Relaxed crystal structures

Ti3PtP2 (P-6m2), relaxed in r2SCAN+rVV10:
{"group": "P-6m2", "cell": {"a": 3.473, "c": 9.179}, "sites": [["Ti", "1a", 0, 0, 0], ["Ti", "2h", "1/3", "2/3", 0.3151], ["Pt", "1b", 0, 0, 0.5], ["P", "2i", "2/3", "1/3", 0.1626]]}

Ti3PtP2 (Pnma), relaxed in r2SCAN+rVV10:
{"group": "Pnma", "cell": {"a": 10.431, "b": 3.553, "c": 9.808}, "sites": [["Ti", "4c", 0.3531, 0.25, 0.3976], ["Ti", "4c", 0.0308, 0.25, 0.3814], ["Ti", "4c", 0.181, 0.25, 0.656], ["Pt", "4c", 0.1396, 0.25, 0.1301], ["P", "4c", 0.4992, 0.25, 0.6931], ["P", "4c", 0.3214, 0.25, -0.0262]]}

Ti3PtP2 (Pmc21), relaxed in r2SCAN+rVV10:
{"group": "Pmc2_1", "cell": {"a": 3.515, "b": 7.507, "c": 6.612}, "sites": [["Ti", "2a", 0, 0.4203, 0.025], ["Ti", "2b", 0.5, 0.0664, 0.9487], ["Ti", "2b", 0.5, 0.7003, 0.8541], ["Pt", "2a", 0, 0.8022, 0.1532], ["P", "2a", 0, 0.8835, 0.7083], ["P", "2b", 0.5, 0.6042, 0.2372]]}

Ti3PtP2 (Pmn21), relaxed in r2SCAN+rVV10:
{"group": "Pmn2_1", "cell": {"a": 3.512, "b": 6.581, "c": 7.523}, "sites": [["Ti", "2a", 0, 0.7785, 0.675], ["Ti", "2a", 0, 0.2968, 0.8282], ["Ti", "2a", 0, 0.3796, 0.4441], ["Pt", "2a", 0, 0.9136, 0.0551], ["P", "2a", 0, 0.4905, 0.1382], ["P", "2a", 0, -0.0046, 0.3589]]}

Ti3PtP2 (Pmm2), relaxed in r2SCAN+rVV10:
{"group": "Pmm2", "cell": {"a": 3.494, "b": 11.351, "c": 6.514}, "sites": [["Pt", "1a", 0, 0, 0.26], ["Ti", "2g", 0, 0.1283, 0.8802], ["Ti", "1b", 0, 0.5, 0.7464], ["Pt", "2g", 0, 0.638, 0.3752], ["Ti", "1c", 0.5, 0, 0.5971], ["Ti", "2h", 0.5, 0.2968, 0.707], ["Ti", "1d", 0.5, 0.5, 0.0861], ["Ti", "2h", 0.5, 0.7952, 0.1986], ["P", "2g", 0, 0.3347, -0.0002], ["P", "2g", 0, 0.8367, 0.5087], ["P", "1c", 0.5, 0, -0.0057], ["P", "1d", 0.5, 0.5, 0.4866]]}

Ti3PtP2 (Pmma), relaxed in r2SCAN+rVV10:
{"group": "Pmma", "cell": {"a": 5.884, "b": 3.472, "c": 9.151}, "sites": [["Ti", "2a", 0, 0, 0], ["Ti", "4j", 0.0067, 0.5, 0.3238], ["Pt", "2e", 0.25, 0, 0.4949], ["P", "2f", 0.25, 0.5, 0.11], ["P", "2e", 0.25, 0, 0.7786]]}

Ti3PtP2 (Cmcm), relaxed in r2SCAN+rVV10:
{"group": "Cmcm", "cell": {"a": 6.889, "b": 18.288, "c": 5.922}, "sites": [["Ti", "8d", 0.25, 0.25, 0], ["Ti", "8f", 0, 0.0819, 0.0089], ["Ti", "8f", 0, 0.4061, 0.505], ["Pt", "8g", 0.2205, 0.5027, 0.25], ["P", "4c", 0, 0.1913, 0.25], ["P", "4c", 0, 0.6985, 0.25], ["P", "8g", 0.2435, 0.8603, 0.25]]}

Ti3PtP2 (Pm), relaxed in r2SCAN+rVV10:
{"group": "Pm", "cell": {"a": 6.042, "b": 3.514, "c": 52.844, "beta": 90.19}, "sites": [["Ti", "1a", 0.3333, 0, 0], ["Ti", "1b", 0.8468, 0.5, 0.0018], ["Ti", "1a", 0.668, 0, 0.052], ["Ti", "1b", 0.1733, 0.5, 0.0525], ["Ti", "1a", 0.6727, 0, 0.1109], ["Ti", "1b", 0.1719, 0.5, 0.1109], ["Ti", "1a", 0.3418, 0, 0.1621], ["Ti", "1b", 0.8416, 0.5, 0.1621], ["Ti", "1a", 0.3432, 0, 0.2209], ["Ti", "1b", 0.8433, 0.5, 0.2209], ["Ti", "1a", 0.6769, 0, 0.2721], ["Ti", "1b", 0.1769, 0.5, 0.2721], ["Ti", "1a", 0.6787, 0, 0.3309], ["Ti", "1b", 0.1786, 0.5, 0.3309], ["Ti", "1a", 0.348, 0, 0.3822], ["Ti", "1b", 0.848, 0.5, 0.3822], ["Ti", "1a", 0.3496, 0, 0.441], ["Ti", "1b", 0.8498, 0.5, 0.441], ["Ti", "1a", 0.6832, 0, 0.4922], ["Ti", "1b", 0.1836, 0.5, 0.4922], ["Ti", "1a", 0.6853, 0, 0.551], ["Ti", "1b", 0.1848, 0.5, 0.5509], ["Ti", "1a", 0.3557, 0, 0.6024], ["Ti", "1b", 0.8525, 0.5, 0.6022], ["Ti", "1a", 0.3501, 0, 0.6618], ["Ti", "1b", 0.8526, 0.5, 0.6595], ["Ti", "1a", 0.3409, 0, 0.7227], ["Ti", "1a", 0.8406, 0, 0.7173], ["Ti", "1a", 0.3429, 0, 0.7756], ["Ti", "1a", 0.843, 0, 0.7765], ["Ti", "1a", 0.3449, 0, 0.8304], ["Ti", "1a", 0.8446, 0, 0.8301], ["Ti", "1a", 0.3463, 0, 0.8849], ["Ti", "1a", 0.8465, 0, 0.8842], ["Ti", "1a", 0.348, 0, 0.9383], ["Ti", "1a", 0.8479, 0, 0.9432], ["Pt", "1b", 0.1108, 0.5, 0.6971], ["Pt", "1b", 0.5666, 0.5, 0.6956], ["Pt", "1b", 0.082, 0.5, 0.7501], ["Pt", "1b", 0.6045, 0.5, 0.749], ["Pt", "1b", 0.0962, 0.5, 0.8036], ["Pt", "1b", 0.5912, 0.5, 0.8031], ["Pt", "1b", 0.0965, 0.5, 0.8574], ["Pt", "1b", 0.5948, 0.5, 0.8572], ["Pt", "1b", 0.0853, 0.5, 0.9111], ["Pt", "1b", 0.6082, 0.5, 0.9109], ["Pt", "1b", 0.1212, 0.5, 0.9638], ["Pt", "1b", 0.579, 0.5, 0.9638], ["P", "1a", 0.0065, 0, 0.0264], ["P", "1b", 0.5024, 0.5, 0.0256], ["P", "1a", 0.3376, 0, 0.0814], ["P", "1b", 0.837, 0.5, 0.0813], ["P", "1a", 0.007, 0, 0.1365], ["P", "1b", 0.5068, 0.5, 0.1364], ["P", "1a", 0.6763, 0, 0.1915], ["P", "1b", 0.1764, 0.5, 0.1915], ["P", "1a", 0.0101, 0, 0.2465], ["P", "1b", 0.5101, 0.5, 0.2465], ["P", "1a", 0.3439, 0, 0.3015], ["P", "1b", 0.8439, 0.5, 0.3015], ["P", "1a", 0.0133, 0, 0.3565], ["P", "1b", 0.5133, 0.5, 0.3565], ["P", "1a", 0.6828, 0, 0.4116], ["P", "1b", 0.1828, 0.5, 0.4116], ["P", "1a", 0.0165, 0, 0.4666], ["P", "1b", 0.5166, 0.5, 0.4666], ["P", "1a", 0.3503, 0, 0.5216], ["P", "1b", 0.8504, 0.5, 0.5216], ["P", "1a", 0.0203, 0, 0.5768], ["P", "1b", 0.5192, 0.5, 0.5766], ["P", "1a", 0.6886, 0, 0.6325], ["P", "1b", 0.1905, 0.5, 0.6323]]}

Ti3PtP2 (Imm2), relaxed in r2SCAN+rVV10:
{"group": "Imm2", "cell": {"a": 6.948, "b": 11.336, "c": 6.582}, "sites": [["Pt", "2a", 0, 0, 0.26], ["Ti", "4d", 0, 0.1255, 0.8667], ["Ti", "2b", 0, 0.5, 0.7437], ["Pt", "4d", 0, 0.6336, 0.3492], ["Ti", "4c", 0.2505, 0, 0.5809], ["Ti", "8e", 0.2438, 0.2967, 0.6885], ["P", "4d", 0, 0.3317, -0.0199], ["P", "4d", 0, 0.8336, 0.4984], ["P", "4c", 0.2524, 0, 0.9969]]}

Ti3PtP2 (Pmma), relaxed in r2SCAN+rVV10:
{"group": "Pmma", "cell": {"a": 5.843, "b": 3.596, "c": 53.762}, "sites": [["Ti", "2a", 0, 0, 0], ["Ti", "4j", 0, 0.5, 0.0563], ["Ti", "4i", 0, 0, 0.1126], ["Ti", "4j", 0, 0.5, 0.1688], ["Ti", "4i", 0.0002, 0, 0.2252], ["Ti", "4j", -0.001, 0.5, 0.2816], ["Ti", "4i", 0.005, 0, 0.3361], ["Ti", "4i", 0.0007, 0, 0.3923], ["Ti", "4i", -0.0001, 0, 0.4464], ["Ti", "2c", 0, 0, 0.5], ["Pt", "2f", 0.25, 0.5, 0.3661], ["Pt", "2f", 0.25, 0.5, 0.4201], ["Pt", "2f", 0.25, 0.5, 0.4734], ["Pt", "2f", 0.25, 0.5, 0.5268], ["Pt", "2f", 0.25, 0.5, 0.5803], ["Pt", "2f", 0.25, 0.5, 0.6334], ["P", "2f", 0.25, 0.5, 0.0184], ["P", "2e", 0.25, 0, 0.0747], ["P", "2f", 0.25, 0.5, 0.131], ["P", "2e", 0.25, 0, 0.1873], ["P", "2f", 0.25, 0.5, 0.2437], ["P", "2e", 0.25, 0, 0.2996], ["P", "2e", 0.25, 0, 0.9622], ["P", "2f", 0.25, 0.5, 0.9059], ["P", "2e", 0.25, 0, 0.8496], ["P", "2f", 0.25, 0.5, 0.7933], ["P", "2e", 0.25, 0, 0.737], ["P", "2f", 0.25, 0.5, 0.6806]]}

Ti3PtP2 (Cmcm), relaxed in r2SCAN+rVV10:
{"group": "Cmcm", "cell": {"a": 6.948, "b": 54.825, "c": 5.893}, "sites": [["Ti", "8d", 0.25, 0.25, 0], ["Ti", "8f", 0, 0.0234, 0.0009], ["Ti", "8f", 0, 0.0861, 0.0046], ["Ti", "8f", 0, 0.1943, 0.0001], ["Ti", "8f", 0, 0.3055, 0.5007], ["Ti", "8f", 0, 0.417, 0.5047], ["Ti", "8f", 0, 0.4677, 0.5025], ["Ti", "16h", 0.2477, 0.3616, 0.0016], ["Pt", "8g", 0.2115, 0.4999, 0.25], ["Pt", "8g", 0.2146, 0.9464, 0.25], ["Pt", "8g", 0.2171, 0.0544, 0.25], ["P", "4c", 0, 0.1214, 0.25], ["P", "4c", 0, 0.2312, 0.25], ["P", "4c", 0, 0.3423, 0.25], ["P", "4c", 0, 0.6194, 0.25], ["P", "4c", 0, 0.7314, 0.25], ["P", "4c", 0, 0.8426, 0.25], ["P", "8g", 0.2453, 0.3982, 0.25], ["P", "8g", 0.2496, 0.6755, 0.25], ["P", "8g", 0.2497, 0.787, 0.25]]}

Ti3PtP2 (Pm), relaxed in r2SCAN+rVV10:
{"group": "Pm", "cell": {"a": 6.027, "b": 6.916, "c": 27.111, "beta": 85.74}, "sites": [["Ti", "1a", 0.3166, 0, -0.0018], ["Ti", "1b", 0.328, 0.5, 0], ["Ti", "2c", 0.8348, 0.2563, 0.0031], ["Ti", "1a", 0.6238, 0, 0.1024], ["Ti", "1b", 0.6239, 0.5, 0.1021], ["Ti", "2c", 0.1281, 0.2482, 0.1032], ["Ti", "1a", 0.5878, 0, 0.218], ["Ti", "1b", 0.5881, 0.5, 0.2181], ["Ti", "2c", 0.0876, 0.2504, 0.218], ["Ti", "1a", 0.2197, 0, 0.319], ["Ti", "1b", 0.2201, 0.5, 0.3189], ["Ti", "2c", 0.7195, 0.2498, 0.3189], ["Ti", "1a", 0.1801, 0, 0.4346], ["Ti", "1b", 0.1816, 0.5, 0.4344], ["Ti", "2c", 0.6811, 0.2504, 0.4345], ["Ti", "1a", 0.4791, 0, 0.5364], ["Ti", "1b", 0.4821, 0.5, 0.5354], ["Ti", "2c", 0.9834, 0.2485, 0.5356], ["Ti", "1a", 0.4292, 0, 0.6546], ["Ti", "1b", 0.4737, 0.5, 0.6529], ["Ti", "2c", 0.9464, 0.2665, 0.648], ["Ti", "1a", 0.9451, 0, 0.7669], ["Ti", "1a", 0.3718, 0, 0.7706], ["Ti", "1b", 0.4641, 0.5, 0.7699], ["Ti", "1b", 0.8965, 0.5, 0.7645], ["Ti", "1a", 0.9028, 0, 0.8827], ["Ti", "1a", 0.3351, 0, 0.8799], ["Ti", "1b", 0.424, 0.5, 0.8802], ["Ti", "1b", 0.8549, 0.5, 0.8828], ["Pt", "2c", 0.2074, 0.2855, 0.7175], ["Pt", "2c", 0.6697, 0.209, 0.72], ["Pt", "2c", 0.1476, 0.289, 0.8239], ["Pt", "2c", 0.6481, 0.2116, 0.8251], ["Pt", "2c", 0.1305, 0.2856, 0.9296], ["Pt", "2c", 0.5976, 0.2115, 0.9301], ["P", "1a", 0.9745, 0, 0.0503], ["P", "1b", 0.9824, 0.5, 0.0528], ["P", "2c", 0.4749, 0.2479, 0.0501], ["P", "1a", 0.2738, 0, 0.1601], ["P", "1b", 0.2748, 0.5, 0.1599], ["P", "2c", 0.7737, 0.25, 0.1598], ["P", "1a", 0.9038, 0, 0.2684], ["P", "1b", 0.9036, 0.5, 0.2685], ["P", "2c", 0.4036, 0.25, 0.2684], ["P", "1a", 0.5327, 0, 0.3768], ["P", "1b", 0.5334, 0.5, 0.3767], ["P", "2c", 0.033, 0.2502, 0.3768], ["P", "1a", 0.8292, 0, 0.4853], ["P", "1b", 0.8325, 0.5, 0.4854], ["P", "2c", 0.3317, 0.2494, 0.485], ["P", "1a", 0.1238, 0, 0.5964], ["P", "1b", 0.1363, 0.5, 0.5929], ["P", "2c", 0.6266, 0.2495, 0.5943]]}

Ti3PtP2 (P-4m2), relaxed in r2SCAN+rVV10:
{"group": "P-4m2", "cell": {"a": 3.65, "c": 6.599}, "sites": [["Ti", "1a", 0, 0, 0], ["Pt", "1b", 0.5, 0.5, 0], ["Ti", "2g", 0, 0.5, 0.3473], ["P", "2g", 0, 0.5, 0.7195]]}

Ti3PtP2 (Pnma), relaxed in r2SCAN+rVV10:
{"group": "Pnma", "cell": {"a": 9.408, "b": 3.458, "c": 22.183}, "sites": [["Ti", "4c", 0.0424, 0.25, 0.0518], ["Ti", "4c", 0.045, 0.25, 0.2701], ["Ti", "4c", 0.0432, 0.25, 0.8343], ["Ti", "4c", 0.1989, 0.25, 0.387], ["Ti", "4c", 0.2157, 0.25, 0.7072], ["Ti", "4c", 0.3565, 0.25, 0.0897], ["Pt", "4c", 0.2606, 0.25, 0.5104], ["Pt", "4c", 0.4563, 0.25, 0.9567], ["P", "4c", 0.1413, 0.25, 0.1543], ["P", "4c", 0.1416, 0.25, 0.9366], ["P", "4c", 0.3065, 0.25, 0.2861], ["P", "4c", 0.4944, 0.25, 0.8498]]}
